Relaxed structures from a DFT study of the aqueous oxidation of the Si-Ge bond of SiH(GeH3)2-GeH3 (a cluster model of SiGe) by H2O2; 3 further explicit waters, one-step oxidation

They can include metastable forms and fragments. Learned potentials proposed many of the starting structures.

The reactants' complex (3 Ge, 18 H, 5 O and 1 Si atoms, singlet), relaxed in B3LYP-D4 in a continuum of water:
27
pbc="F F F"
Ge -2.011 1.646 2.812
Si -1.096 0.651 0.841
Ge -0.983 2.276 -0.911
Ge -2.455 -1.18 0.127
O 1.253 -3.22 -1.015
O 0.906 -2.837 0.333
O 0.756 -0.967 -2.391
O 2.928 -1.151 0.918
O 2.483 0.76 -1.054
H -1.164 2.852 3.273
H -3.443 2.148 2.533
H -2.076 0.634 3.976
H 0.277 0.165 1.136
H 0.271 3.166 -0.756
H -2.226 3.19 -0.883
H -0.919 1.602 -2.298
H -2.449 -2.332 1.154
H -3.914 -0.705 -0.047
H -1.975 -1.735 -1.23
H 1.012 -2.409 -1.544
H 1.671 -2.254 0.597
H 1.31 -0.285 -1.945
H -0.156 -0.65 -2.299
H 3.804 -1.536 0.766
H 2.835 -0.445 0.238
H 3.251 1.015 -1.591
H 2.107 1.6 -0.741

The products' complex (3 Ge, 18 H, 5 O and 1 Si atoms, singlet), relaxed in B3LYP-D4 in a continuum of water:
27
pbc="F F F"
Ge -1.88 -1.965 -1.361
Si 0.29 -1.821 -0.36
Ge 1.94 -1.245 -1.997
Ge 0.579 -0.915 2.666
O 0.275 -0.688 0.864
O -0.73 1.923 -1.797
O -1.87 1.219 0.651
O -0.223 3.214 1.773
O 1.416 1.812 0.021
H -2.988 -2.081 -0.292
H -2.178 -0.726 -2.229
H -1.956 -3.21 -2.272
H 0.638 -3.147 0.228
H 3.295 -0.906 -1.341
H 1.495 -0.036 -2.844
H 2.154 -2.44 -2.953
H 1.915 -1.662 2.778
H 0.626 0.518 3.202
H -0.606 -1.731 3.198
H -0.708 1.124 -2.347
H -1.262 1.663 -1.007
H 0.797 1.925 -0.735
H 0.029 2.986 2.681
H -1.448 1.967 1.13
H 1.154 0.939 0.377
H -1.22 0.495 0.761
H 0.468 2.79 1.207
